Relaxed structures from a DFT study of Cu on Al's site in GaAlAs2 (P-4m2)

They can include metastable forms and reference structures, such as a clean host or a free molecule. Learned potentials proposed many of the starting structures, and made any amorphous part.

A periodic cell (Al11As24CuGa12, charge -2), relaxed in r2SCAN:
48
Lattice="-4.0142 -8.0284 -5.6691 4.0142 -8.0284 5.6691 -8.0284 4.0142 5.6691" pbc="T T T"
Al -5.978 -6.016 -2.869
Al -2.01 -9.996 -2.789
As -2.007 -7.963 -1.477
As -1.998 -4.078 -1.48
As -2.012 -12.043 -1.434
As -6.013 -8.017 -1.418
As -6.002 -4.02 -1.425
Ga -0.021 -15.999 0.036
Ga -0.02 -12.113 0.037
Ga -0.065 -8.054 -0.026
Ga -8.03 -8.009 -0.001
Ga -3.953 -8.041 -0.027
Ga -7.999 -3.959 0.028
Ga -3.946 -4.002 -0.035
Ga -0.06 -3.979 -0.022
As 0.007 -10.056 1.416
As -4.022 -10.042 1.428
As -8.033 -6.008 1.431
As -4.008 -6.021 1.413
As -0.002 -6.016 1.391
As -4.011 -2.001 1.423
As 0.012 -1.989 1.429
As 0.071 -14.058 1.478
As -8.088 -2.008 1.471
Al -1.994 -10.05 2.83
Al -6.014 -6.024 2.836
Al -1.998 -6.019 2.82
Al 1.984 -6.02 2.827
Cu -10.029 -2.011 2.833
Al -6.053 -1.996 2.795
Al -1.998 -1.985 2.83
Al 1.995 -10.075 2.874
Al -6.023 -10.041 2.854
As -2.008 -8.026 4.231
As 2.006 -8.028 4.229
As -6.04 -4.004 4.238
As -2.016 -4.006 4.241
As -6.033 0 4.248
As -6.025 -12.044 4.266
As -6.026 -8.028 4.257
Ga -4.001 -8.086 5.699
Ga 0.003 -8.025 5.663
Ga -4.034 -4.021 5.671
Ga -0.002 -4.02 5.669
As -4.028 -6.031 7.092
As -0.007 -6.024 7.102
As -4.018 -2.003 7.093
Al -2.022 -6.015 8.515

A periodic cell (Al11As24CuGa12, atomic moments summing to 1.3 μB), relaxed in r2SCAN:
48
Lattice="-4.0142 -8.0284 -5.6691 4.0142 -8.0284 5.6691 -8.0284 4.0142 5.6691" pbc="T T T"
Ga -4.024 -7.993 -5.635
Al -6.046 -6.012 -2.855
As -1.994 -7.977 -1.486
As -2.008 -4.077 -1.483
As -2.006 -12.04 -1.415
As -6.024 -8.025 -1.442
As -6.038 -4.004 -1.415
Ga -0.008 -12.067 0.037
Ga -8.018 -8.032 -0.007
Ga -3.991 -8.017 -0.048
Ga -8.033 -3.981 0.045
Ga -3.996 -4.033 -0.04
As -4.014 -10.026 1.403
As -0.015 -10.033 1.424
As -8.013 -6.025 1.422
As -4.014 -6.032 1.411
As -0.006 -6.025 1.412
As -3.986 -2.016 1.4
As 0.006 -2.011 1.406
As 0.022 -14.043 1.509
As -8.043 -2.004 1.522
Al -6.012 -10.024 2.843
Al -2.021 -10.027 2.837
Al 1.994 -10.04 2.835
Al -10.026 -6.013 2.82
Al -6.012 -6.03 2.845
Al -2.011 -6.025 2.829
Cu -10.04 -2.011 2.788
Al -5.989 -2.017 2.818
Al -1.993 -2.01 2.822
As -6.008 -4.019 4.248
As -2.01 -4.016 4.238
As -6.008 -0.004 4.242
As -6.023 -12.022 4.276
As -6.02 -8.034 4.277
As -2.026 -8.028 4.261
As 2 -8.021 4.261
Ga -8.047 -4.011 5.632
Ga -8.046 -0.013 5.623
Ga -4.022 -8.05 5.72
Ga -0.012 -8.024 5.671
Ga -4.009 -4.014 5.672
Ga -0.007 -4.012 5.661
As -4.018 -6.015 7.11
As -0.031 -6.014 7.094
As -4.007 -2.007 7.097
Al -2.019 -6.007 8.528
Al -6.026 -2.004 8.489

A periodic cell (Al11As24CuGa12, charge +2), relaxed in r2SCAN:
48
Lattice="-4.0142 -8.0284 -5.6691 4.0142 -8.0284 5.6691 -8.0284 4.0142 5.6691" pbc="T T T"
Ga -4.015 -8.005 -5.629
Al -6.084 -6.007 -2.841
As -6.025 -8.035 -1.455
As -1.999 -7.995 -1.518
As -2.013 -4.072 -1.507
As -2.003 -12.051 -1.396
As -6.057 -3.984 -1.397
Ga -4.004 -8.015 -0.071
Ga -4.012 -4.054 -0.06
Ga -0.001 -12.037 0.032
Ga -8.058 -4.004 0.053
As -4.014 -10.022 1.392
As -0.03 -10.016 1.429
As -8.002 -6.045 1.421
As -4.011 -6.043 1.4
As -0.015 -6.036 1.415
As -3.969 -2.022 1.381
As 0.003 -2.03 1.391
As 0.01 -14.026 1.56
As -8.028 -2.001 1.567
Al -6.008 -10.008 2.836
Al -2.04 -10.004 2.838
Al 1.985 -9.996 2.822
Al -10.024 -6.052 2.785
Al -6.005 -6.036 2.84
Al -2.02 -6.028 2.828
Cu -10.032 -2.013 2.774
Al -5.947 -2.036 2.818
Al -1.988 -2.028 2.807
As -2.003 -4.021 4.237
As -5.992 -0.01 4.239
As -6.026 -12.001 4.293
As -6.011 -8.035 4.301
As -2.035 -8.026 4.29
As 1.995 -7.998 4.298
As -5.991 -4.032 4.255
Ga -8.039 -3.994 5.597
Ga -8.026 -0.048 5.591
Ga -4.029 -8.019 5.741
Ga -0.021 -8.013 5.681
Ga -3.99 -4.009 5.665
Ga -0.01 -4.009 5.654
Ga -3.993 -0.028 5.653
As -4.018 -5.996 7.134
As -0.045 -6 7.104
As -4.002 -2.014 7.104
Al -2.022 -5.999 8.541
Al -6.023 -2.004 8.475

A periodic cell (Al11As24CuGa12, charge -1, atomic moments summing to 0.6 μB), relaxed in r2SCAN:
48
Lattice="-4.0142 -8.0284 -5.6691 4.0142 -8.0284 5.6691 -8.0284 4.0142 5.6691" pbc="T T T"
Al -5.996 -6.02 -2.871
Al -2.005 -9.97 -2.822
As -2.017 -12.024 -1.436
As -6.022 -8.016 -1.42
As -2.01 -7.933 -1.43
As -2.004 -4.103 -1.436
As -6.009 -4.022 -1.428
Ga -0.009 -16.011 0.019
Ga -0.019 -12.1 0.015
Ga -8.031 -8.013 0
Ga -3.987 -8.03 -0.008
Ga -0.032 -8.036 -0.01
Ga -8.003 -3.962 0.014
Ga -3.98 -4.012 -0.015
Ga -0.025 -3.999 -0.015
As 0.001 -10.059 1.411
As -4.016 -10.042 1.426
As -8.028 -6 1.426
As -4.022 -6.021 1.431
As 0 -6.016 1.418
As -4.006 -2 1.424
As 0.002 -1.987 1.426
As 0.053 -14.051 1.474
As -8.082 -2.005 1.475
Al 2.003 -10.097 2.836
Al -6.02 -10.038 2.845
Al -1.996 -10.046 2.831
Al -6.024 -6.023 2.848
Al -2.007 -6.017 2.828
Al 1.998 -6.019 2.826
Cu -10.035 -2.009 2.813
Al -6.044 -2.002 2.797
Al -2.003 -1.992 2.838
As -2.005 -8.028 4.232
As 2.012 -8.048 4.232
As -6.033 -4.004 4.244
As -2.018 -4.011 4.245
As -6.023 0.001 4.243
As -6.019 -12.043 4.259
As -6.025 -8.034 4.256
Ga -4 -8.085 5.681
Ga 0.004 -8.03 5.658
Ga -4.031 -4.018 5.672
Ga -0.005 -4.014 5.665
As -4.018 -6.039 7.084
As -0.008 -6.024 7.09
As -4.014 -2.003 7.094
Al -2.016 -6.017 8.506

A periodic cell (Al11As24CuGa12, charge +1, atomic moments summing to 0.6 μB), relaxed in r2SCAN:
48
Lattice="-4.0142 -8.0284 -5.6691 4.0142 -8.0284 5.6691 -8.0284 4.0142 5.6691" pbc="T T T"
Al -6.047 -6.013 -2.863
As -1.993 -7.96 -1.467
As -2.008 -4.091 -1.462
As -2.008 -12.035 -1.414
As -6.023 -8.023 -1.439
As -6.042 -4.003 -1.411
Ga -0.005 -16.022 0.02
Ga -0.008 -12.061 0.017
Ga -3.998 -8.012 -0.047
Ga -8.036 -3.988 0.035
Ga -4.006 -4.036 -0.039
As -4.011 -10.028 1.4
As -0.019 -10.04 1.425
As -8.012 -6.025 1.429
As -4.016 -6.03 1.421
As -0.006 -6.029 1.426
As -3.988 -2.011 1.403
As 0 -2.005 1.408
As 0.029 -14.036 1.515
As -8.053 -2.006 1.536
Al -6.009 -10.022 2.832
Al -2.023 -10.024 2.834
Al 1.996 -10.05 2.817
Al -10.028 -6.002 2.805
Al -6.013 -6.029 2.846
Al -2.015 -6.025 2.833
Cu -10.043 -2.01 2.788
Al -5.989 -2.02 2.816
Al -1.997 -2.012 2.822
As -2.009 -4.016 4.242
As -6.007 -0.001 4.248
As -6.021 -12.019 4.276
As -6.019 -8.039 4.279
As -2.029 -8.032 4.268
As 2.002 -8.027 4.265
As -6.006 -4.02 4.255
Ga -8.036 -4.008 5.631
Ga -8.037 -0.023 5.625
Ga -4.025 -8.051 5.711
Ga -0.011 -8.023 5.663
Ga -4.005 -4.012 5.667
Ga -0.007 -4.012 5.655
Ga -4.002 -0.006 5.657
As -4.015 -6.018 7.112
As -0.03 -6.014 7.095
As -4.006 -2.007 7.099
Al -2.017 -6.009 8.522
Al -6.022 -2.004 8.481

A periodic cell (Al11As24CuGa12, charge +1, atomic moments summing to 1.9 μB), relaxed in r2SCAN:
48
Lattice="-4.0142 -8.0284 -5.6691 4.0142 -8.0284 5.6691 -8.0284 4.0142 5.6691" pbc="T T T"
Al -5.995 -6.013 -2.814
Cu -1.998 -6.02 -2.793
As -2.005 -8.007 -1.466
As -2.024 -4.04 -1.46
As -2.001 -12.045 -1.409
As -6.019 -8.028 -1.426
As -6.033 -3.995 -1.404
Ga -4.001 -8.025 -0.023
Ga -0.016 -8.032 -0.025
Ga -12.02 -4.007 0.012
Ga -8.055 -4.013 0.013
Ga -4.01 -4.016 -0.013
Ga -0.017 -4.03 -0.025
As -4.007 -10.032 1.412
As -0.002 -10.034 1.435
As -8.03 -6.029 1.413
As -4.008 -6.024 1.413
As -0.005 -6.029 1.42
As -4.036 -2.003 1.421
As -0.016 -2.009 1.418
As 0.076 -14.036 1.466
As -8.107 -2.01 1.46
Al -6.018 -10.026 2.823
Al -2.014 -10.025 2.839
Al -10.038 -6.03 2.816
Al -6.021 -6.021 2.82
Al -2.009 -6.022 2.834
Al -6.052 -2.016 2.847
Al -2.02 -2.009 2.833
As -6.022 -12.034 4.238
As -6.018 -8.024 4.242
As -6.023 -4.026 4.249
As -2.008 -4.014 4.244
As -6.027 0.004 4.245
As -2.018 -8.027 4.264
As 2.012 -8.014 4.272
Ga -8.01 -8.023 5.676
Ga -4.034 -8.032 5.682
Ga -0.002 -8.026 5.672
Ga -4.008 -4.015 5.665
Ga 0.002 -4.011 5.663
Ga -4.015 -0.011 5.657
As -4.004 -6.019 7.094
As 0.022 -6.015 7.089
As -4.013 -2.009 7.087
Al -6.012 -6.011 8.502
Al -1.992 -6.021 8.502
Al -6.019 -2.005 8.488

A periodic cell (Al23As48CuGa24, atomic moments summing to 1.3 μB), relaxed in r2SCAN:
96
Lattice="8.0284 0 -11.3381 4.0142 12.0426 -5.6691 8.0284 4.0142 11.3381" pbc="T T T"
Al 10.033 6.016 -14.162
Al 10.041 10.037 -14.177
As 10.033 8.029 -12.757
As 10.041 12.046 -12.765
As 14.082 12.075 -12.824
Ga 12.077 12.074 -11.389
Ga 8.065 0.035 -11.295
Ga 8.019 4.008 -11.322
Ga 12.04 8.024 -11.341
As 8.079 2.045 -9.859
As 8.019 6.036 -9.921
As 12.03 6.01 -9.91
As 8.031 10.047 -9.915
As 12.064 10.045 -9.946
As 16.06 14.052 -9.931
Al 6.036 2.021 -8.505
Cu 10.051 2.012 -8.508
Al 10.015 6.01 -8.497
Al 6.024 10.038 -8.498
Al 10.049 10.043 -8.528
Al 14.056 10.032 -8.515
As 9.975 3.973 -7.153
As 6.005 4.024 -7.082
As 6.019 8.028 -7.089
As 10.034 8.036 -7.102
As 14.047 8.026 -7.096
As 6.039 12.041 -7.079
As 10.058 12.037 -7.112
As 14.059 12.04 -7.1
Ga 4.017 0.007 -5.672
Ga 8.029 4.045 -5.69
Ga 11.992 3.988 -5.725
Ga 4.014 8.037 -5.664
Ga 8.027 8.034 -5.675
Ga 12.036 8.023 -5.682
Ga 8.063 12.046 -5.669
Ga 12.053 12.041 -5.683
Ga 16.06 12.04 -5.674
As 8.039 2.025 -4.271
As 12.03 6.009 -4.27
As 8.045 10.033 -4.252
As 12.048 10.034 -4.256
As 12.045 14.046 -4.255
As 4.015 2.013 -4.245
As 4.009 6.027 -4.241
As 8.018 6.033 -4.239
As 4.03 10.045 -4.235
As 16.058 10.038 -4.245
As 16.057 14.051 -4.249
Al 10.021 14.031 -2.854
Al 2.009 2.002 -2.826
Al 6.032 2.005 -2.848
Al 10.039 2.005 -2.849
Al 6.01 6.011 -2.827
Al 10.033 6.015 -2.845
Al 14.046 6.009 -2.849
Al 6.043 10.038 -2.826
Al 10.045 10.026 -2.839
Al 14.05 10.032 -2.837
Al 14.05 14.046 -2.838
As 2.002 4.008 -1.409
As 6.009 3.995 -1.409
As 10.037 4.011 -1.425
As 14.07 4.023 -1.406
As 6.019 8.016 -1.417
As 10.035 8.021 -1.423
As 14.041 8.02 -1.428
As 10.046 12.033 -1.422
As 14.052 12.042 -1.423
Ga 3.993 3.972 0.04
Ga 8.026 4.008 -0.006
Ga 12.048 4.016 -0.007
Ga 8.025 8.017 -0.006
Ga 12.038 8.027 -0.006
Ga 8.023 12.037 -0.028
Ga 12.047 12.043 -0.001
Ga 16.052 12.054 -0.002
As 8.034 6.016 1.422
As 12.047 6.025 1.418
As 8.034 10.03 1.412
As 12.043 10.039 1.418
As 12.046 14.054 1.424
As 3.966 1.951 1.455
Al 6.017 6.015 2.829
Al 10.04 6.018 2.835
Al 10.037 10.034 2.828
Al 14.044 10.035 2.831
Al 10.04 14.052 2.834
As 6.004 4.002 4.235
As 10.028 8.029 4.247
As 10.041 12.043 4.246
As 10.033 4.011 4.25
Ga 8.016 4.013 5.661
Ga 8.021 8.03 5.668
Ga 12.031 8.035 5.672
As 8.031 6.022 7.088

A periodic cell (Al23As48CuGa24, charge +2), relaxed in r2SCAN:
96
Lattice="8.0284 0 -11.3381 4.0142 12.0426 -5.6691 8.0284 4.0142 11.3381" pbc="T T T"
As 10.029 8.023 -12.763
As 10.037 12.042 -12.769
As 14.091 12.064 -12.839
Ga 12.032 8.035 -11.357
Ga 12.059 12.088 -11.396
As 12.07 10.045 -9.959
As 8.086 2.044 -9.862
As 8.008 6.04 -9.928
As 12.025 6.01 -9.914
As 8.03 10.04 -9.928
As 16.061 14.048 -9.932
Al 6.032 2.027 -8.485
Cu 10.054 2.017 -8.488
Al 10.002 6.025 -8.514
Al 10.043 10.048 -8.544
Al 14.051 10.037 -8.517
As 9.958 3.97 -7.159
As 5.995 4.028 -7.079
As 6.018 8.028 -7.094
As 10.039 8.036 -7.107
As 14.045 8.025 -7.107
As 6.043 12.032 -7.089
As 10.065 12.032 -7.114
As 14.058 12.041 -7.105
Ga 8.002 4.045 -5.681
Ga 12.01 3.972 -5.726
Ga 8.022 8.022 -5.69
Ga 12.039 8.02 -5.69
Ga 8.062 12.024 -5.676
Ga 12.056 12.03 -5.682
Ga 16.052 12.037 -5.672
Ga 4.079 12.056 -5.623
As 4.01 2.008 -4.254
As 8.038 2.02 -4.273
As 12.02 6.003 -4.279
As 8.053 10.013 -4.26
As 12.054 10.023 -4.256
As 16.056 10.034 -4.253
As 12.037 14.035 -4.265
As 16.056 14.046 -4.252
As 4.004 6.025 -4.241
As 8.014 6.023 -4.237
As 4.028 10.029 -4.24
Al 14.048 5.998 -2.852
Al 6.014 2.008 -2.847
Al 10.038 2.005 -2.846
Al 5.994 6.005 -2.824
Al 10.031 6.006 -2.843
Al 6.045 10.017 -2.843
Al 10.05 10.014 -2.845
Al 14.055 10.029 -2.84
Al 18.049 10.032 -2.832
Al 10.024 14.021 -2.846
Al 14.045 14.046 -2.845
Al 18.066 14.05 -2.843
As 1.99 3.998 -1.422
As 6 3.983 -1.392
As 10.038 4.005 -1.421
As 14.074 4.024 -1.398
As 6.028 8.004 -1.409
As 10.037 8.013 -1.424
As 14.032 8.012 -1.427
As 10.05 12.022 -1.427
As 14.044 12.04 -1.433
Ga 3.956 3.987 0.039
Ga 8.024 4.006 -0.001
Ga 12.055 4.013 0.001
Ga 8.032 8.014 -0.001
Ga 12.034 8.024 -0.003
Ga 16.046 8.039 0.009
Ga 8.043 12.037 -0.025
Ga 12.052 12.038 -0.001
Ga 16.042 12.06 -0.02
As 8.031 6.01 1.424
As 12.056 6.023 1.419
As 8.029 10.028 1.409
As 12.038 10.034 1.418
As 12.042 14.052 1.412
As 3.948 1.931 1.451
Al 6.013 6.016 2.824
Al 10.04 6.021 2.834
Al 10.033 10.035 2.826
Al 14.031 10.038 2.827
Al 10.056 14.048 2.84
Al 14.052 14.046 2.825
As 5.997 3.994 4.222
As 10.028 4.008 4.238
As 10.022 8.028 4.241
As 10.032 12.041 4.244
Ga 8.022 4.011 5.655
Ga 12.031 4.023 5.658
Ga 8.016 8.031 5.662
Ga 12.01 8.038 5.676
Ga 12.036 12.039 5.66
As 8.02 6.018 7.076
Al 10.027 6.008 8.499

A periodic cell (Al23As48CuGa24, charge -1, atomic moments summing to 0.7 μB), relaxed in r2SCAN:
96
Lattice="8.0284 0 -11.3381 4.0142 12.0426 -5.6691 8.0284 4.0142 11.3381" pbc="T T T"
Al 10.054 10.039 -14.177
As 10.036 8.024 -12.763
As 10.045 12.054 -12.777
As 14.099 12.091 -12.836
Ga 12.095 12.081 -11.403
Ga 8.005 3.966 -11.306
Ga 8.031 8.012 -11.335
Ga 12.042 8.022 -11.338
Ga 8.043 12.041 -11.349
As 8.081 1.993 -9.873
As 8.036 6.01 -9.911
As 12.023 6.013 -9.905
As 8.033 10.034 -9.922
As 12.059 10.056 -9.948
As 16.056 14.057 -9.939
Cu 10.029 2.025 -8.522
Al 6.03 6.013 -8.503
Al 10.025 5.988 -8.463
Al 6.026 10.043 -8.499
Al 10.048 10.045 -8.522
Al 14.052 10.034 -8.512
As 10.043 3.948 -7.135
As 6.034 4.007 -7.097
As 6.022 8.028 -7.093
As 10.035 8.037 -7.104
As 14.046 8.027 -7.095
As 6.02 12.04 -7.079
As 10.039 12.047 -7.108
As 14.053 12.044 -7.094
Ga 4.031 4.016 -5.678
Ga 8.079 4.043 -5.706
Ga 11.99 4.038 -5.696
Ga 4.017 8.037 -5.664
Ga 8.03 8.037 -5.671
Ga 12.032 8.031 -5.675
Ga 12.039 12.043 -5.68
Ga 16.064 12.041 -5.673
Ga 8.039 12.071 -5.656
As 4.017 2.009 -4.253
As 8.044 2.027 -4.27
As 4.026 10.048 -4.255
As 8.03 10.039 -4.256
As 12.055 14.05 -4.25
As 4.014 6.022 -4.244
As 8.022 6.029 -4.243
As 12.041 6.036 -4.244
As 12.041 10.042 -4.25
As 16.061 10.037 -4.244
As 16.067 14.052 -4.247
Al 6.036 2.008 -2.853
Al 10.029 14.041 -2.852
Al 2.012 1.998 -2.827
Al 10.044 2.007 -2.849
Al 2.01 6.001 -2.821
Al 6.018 6.01 -2.826
Al 10.031 6.028 -2.838
Al 14.042 6.022 -2.838
Al 10.029 10.039 -2.84
Al 14.046 10.03 -2.837
Al 6.029 10.054 -2.83
Al 14.059 14.048 -2.838
As 1.995 3.997 -1.4
As 6 3.994 -1.403
As 10.027 4.015 -1.425
As 14.044 4.008 -1.437
As 6.015 8.023 -1.424
As 10.029 8.034 -1.421
As 14.043 8.028 -1.425
As 10.048 12.041 -1.421
As 14.054 12.04 -1.423
Ga 8.022 4.013 -0.001
Ga 12.042 4.016 -0.012
Ga 16.037 4.063 0.016
Ga 8.02 8.029 -0.004
Ga 12.035 8.029 -0.005
Ga 8.013 12.047 -0.03
Ga 12.043 12.04 -0.003
Ga 3.986 3.959 0.058
As 8.019 6.026 1.424
As 12.03 6.024 1.416
As 8.034 10.04 1.421
As 12.049 10.038 1.425
As 12.046 14.05 1.424
As 3.978 1.954 1.494
Al 6.007 6.009 2.834
Al 10.031 6.017 2.826
Al 14.072 6.028 2.785
Al 10.04 10.032 2.832
Al 10.021 14.05 2.818
As 6.008 4.006 4.248
As 10.035 4.014 4.249
As 10.038 8.025 4.247
As 10.042 12.045 4.242
Ga 8.015 4.012 5.661
Ga 8.027 8.026 5.667
As 8.032 6.021 7.091

A periodic cell (Al23As48CuGa24, charge -2), relaxed in r2SCAN:
96
Lattice="8.0284 0 -11.3381 4.0142 12.0426 -5.6691 8.0284 4.0142 11.3381" pbc="T T T"
Al 10.054 10.045 -14.165
As 10.042 8.03 -12.75
As 10.057 12.055 -12.76
As 14.051 12.113 -12.822
Ga 12.115 12.027 -11.373
Ga 8.015 0.064 -11.302
Ga 8.019 3.953 -11.297
Ga 8.034 8.013 -11.32
Ga 12.052 8.011 -11.315
Ga 8.053 12.045 -11.343
As 8.097 2.006 -9.857
As 8.041 6.005 -9.908
As 12.03 5.999 -9.911
As 8.028 10.037 -9.913
As 12.041 10.03 -9.912
As 16.051 14.048 -9.937
Al 6.062 2.009 -8.546
Cu 10.037 2.009 -8.508
Al 6.035 6.019 -8.497
Al 10.037 5.987 -8.453
Al 10.043 10.04 -8.499
Al 14.051 10.024 -8.506
Al 6.021 10.052 -8.489
As 10.034 3.947 -7.153
As 6.042 4.007 -7.093
As 6.027 8.034 -7.084
As 10.031 8.04 -7.089
As 14.043 8.024 -7.08
As 6.022 12.047 -7.069
As 10.039 12.047 -7.099
As 14.057 12.042 -7.099
Ga 4.042 4.011 -5.669
Ga 8.098 4.031 -5.703
Ga 11.973 4.026 -5.705
Ga 4.019 8.048 -5.655
Ga 12.028 8.027 -5.657
Ga 16.057 12.042 -5.667
Ga 12.043 12.058 -5.68
Ga 8.037 8.048 -5.648
Ga 8.045 12.11 -5.635
As 8.034 2.008 -4.274
As 12.036 10.051 -4.252
As 4.023 2.006 -4.239
As 4.014 6.023 -4.245
As 8.026 6.029 -4.244
As 12.045 6.019 -4.24
As 16.06 10.033 -4.24
As 4.027 10.055 -4.242
As 8.017 10.06 -4.243
As 12.051 14.052 -4.237
As 16.072 14.057 -4.248
Al 10.033 2.009 -2.857
Al 2.015 2.008 -2.813
Al 6.05 2.01 -2.842
Al 2.013 6.01 -2.815
Al 6.029 6.023 -2.832
Al 10.033 6.036 -2.836
Al 14.04 6.03 -2.823
Al 14.04 10.041 -2.836
Al 6.024 10.075 -2.788
Al 10.022 10.052 -2.834
Al 14.061 14.05 -2.837
As 2.008 4.012 -1.399
As 6.022 4.017 -1.43
As 10.034 4.017 -1.431
As 14.051 4.009 -1.43
As 6.016 8.024 -1.42
As 10.024 8.04 -1.415
As 14.052 8.044 -1.421
As 14.052 12.046 -1.414
As 10.019 12.055 -1.418
Ga 4.031 3.949 0.035
Ga 8.024 4.005 -0.008
Ga 12.043 4.026 -0.012
Ga 8.014 8.025 0.011
Ga 12.039 8.026 -0.004
Ga 7.959 12.03 -0.034
Ga 12.026 12.042 -0.003
As 8.018 6.01 1.426
As 12.034 6.023 1.429
As 8.037 10.035 1.431
As 12.047 10.034 1.427
As 12.043 14.054 1.423
As 3.949 2.008 1.48
Al 5.981 2.009 2.795
Al 6.004 6.011 2.839
Al 10.028 6.02 2.835
Al 10.037 10.032 2.841
Al 10.017 14.053 2.819
As 6.004 4.006 4.25
As 10.039 12.047 4.25
As 10.04 4.013 4.253
As 10.046 8.027 4.258
Ga 8.012 4.02 5.661
Ga 8.028 8.021 5.675
As 8.03 6.019 7.105

A periodic cell (Al23As48CuGa24, charge -1, atomic moments summing to 0.6 μB), relaxed in r2SCAN:
96
Lattice="8.0284 0 -11.3381 4.0142 12.0426 -5.6691 8.0284 4.0142 11.3381" pbc="T T T"
Al 10.05 10.042 -14.175
As 10.039 8.027 -12.762
As 10.046 12.052 -12.77
As 14.058 12.13 -12.791
Ga 12.078 12.046 -11.368
Ga 8.012 3.962 -11.318
Ga 8.037 8.013 -11.328
Ga 12.046 8.02 -11.334
Ga 8.043 12.042 -11.345
As 8.074 2.001 -9.871
As 8.034 5.998 -9.915
As 12.036 6.001 -9.921
As 8.031 10.032 -9.916
As 12.043 10.033 -9.921
As 16.06 14.045 -9.931
Cu 10.027 2.02 -8.533
Al 6.029 6.014 -8.501
Al 10.038 5.961 -8.483
Al 10.042 10.028 -8.507
Al 14.05 10.033 -8.51
Al 6.023 10.051 -8.496
As 10.041 3.926 -7.11
As 6.033 4.003 -7.096
As 6.022 8.031 -7.095
As 10.033 8.009 -7.099
As 14.049 8.024 -7.095
As 6.023 12.049 -7.075
As 10.037 12.042 -7.1
As 14.053 12.043 -7.098
Ga 4.026 4.013 -5.677
Ga 8.068 4.013 -5.689
Ga 12.011 4.017 -5.689
Ga 4.017 8.039 -5.664
Ga 8.029 8.037 -5.668
Ga 12.036 8.026 -5.672
Ga 12.042 12.046 -5.68
Ga 16.06 12.041 -5.673
Ga 8.041 12.095 -5.649
As 4.014 2.006 -4.25
As 8.032 2.004 -4.258
As 8.026 6.025 -4.254
As 12.042 6.022 -4.25
As 12.042 10.037 -4.254
As 4.022 10.054 -4.256
As 8.028 10.053 -4.258
As 12.059 14.046 -4.252
As 16.068 14.049 -4.252
As 4.013 6.021 -4.248
As 16.06 10.034 -4.245
Al 10.039 2.006 -2.851
Al 2.01 2.006 -2.825
Al 6.03 2.008 -2.844
Al 2.011 6.008 -2.822
Al 6.023 6.03 -2.837
Al 10.033 6.027 -2.841
Al 14.045 6.025 -2.838
Al 10.031 10.046 -2.838
Al 14.048 10.038 -2.837
Al 6.026 10.097 -2.83
Al 14.062 14.052 -2.837
As 2.008 4.005 -1.402
As 6.022 4.019 -1.432
As 10.032 4.013 -1.433
As 14.044 4.012 -1.437
As 10.032 8.033 -1.427
As 14.044 8.032 -1.429
As 6.017 8.057 -1.434
As 14.059 12.043 -1.421
As 10.037 12.052 -1.426
Ga 4.023 3.959 0.026
Ga 8.024 4.009 -0.009
Ga 12.039 4.016 -0.013
Ga 16.038 4.067 0.013
Ga 8.02 8.031 -0.006
Ga 12.038 8.027 -0.004
Ga 8.002 12.041 -0.027
Ga 12.041 12.043 -0.006
As 8.016 6.02 1.414
As 12.028 6.018 1.416
As 8.031 10.033 1.42
As 12.046 10.036 1.421
As 12.046 14.049 1.421
As 3.97 1.999 1.48
Al 6.006 2.007 2.798
Al 6.01 6.011 2.832
Al 10.024 6.02 2.826
Al 14.069 6.022 2.789
Al 10.037 10.033 2.834
Al 10.029 14.051 2.824
As 6.015 4.005 4.242
As 10.039 4.016 4.247
As 10.036 8.024 4.247
As 10.041 12.043 4.243
Ga 8.02 4.014 5.661
Ga 8.026 8.027 5.67
As 8.031 6.017 7.09

A periodic cell (Al11As24CuGa12, charge +2), relaxed in HSE06:
48
Lattice="-4.0142 -8.0284 -5.6691 4.0142 -8.0284 5.6691 -8.0284 4.0142 5.6691" pbc="T T T"
Ga -4.009 -7.995 -5.633
Al -6.108 -6.009 -2.838
As -6.026 -8.034 -1.455
As -1.997 -8.017 -1.52
As -2.009 -4.055 -1.513
As -1.998 -12.051 -1.394
As -6.062 -3.983 -1.398
Ga -4.007 -8.011 -0.069
Ga -4.014 -4.055 -0.065
Ga 0.004 -12.041 0.031
Ga -8.058 -4.003 0.062
As -4.01 -10.021 1.393
As -0.035 -10.022 1.43
As -7.998 -6.046 1.424
As -4.012 -6.039 1.4
As -0.017 -6.04 1.42
As -3.952 -2.026 1.378
As 0.001 -2.021 1.382
As -0.012 -14.023 1.578
As -8.007 -1.999 1.58
Al -6.007 -10.011 2.834
Al -2.04 -10.003 2.841
Al 1.987 -9.986 2.809
Al -10.025 -6.061 2.773
Al -6.004 -6.033 2.844
Al -2.023 -6.027 2.832
Cu -10.034 -2.016 2.765
Al -5.928 -2.037 2.823
Al -1.98 -2.028 2.813
As -2.01 -4.021 4.24
As -5.992 -0.011 4.239
As -6.019 -12.001 4.292
As -6.013 -8.039 4.295
As -2.036 -8.026 4.29
As 1.999 -7.997 4.298
As -5.994 -4.031 4.257
Ga -8.038 -3.996 5.6
Ga -8.024 -0.051 5.593
Ga -4.034 -8.023 5.738
Ga -0.02 -8.016 5.677
Ga -3.995 -4.009 5.67
Ga -0.011 -4.004 5.65
Ga -3.992 -0.025 5.657
As -4.015 -6.002 7.131
As -0.058 -5.999 7.094
As -4.003 -2.011 7.105
Al -2.023 -6.001 8.542
Al -6.022 -2.003 8.475
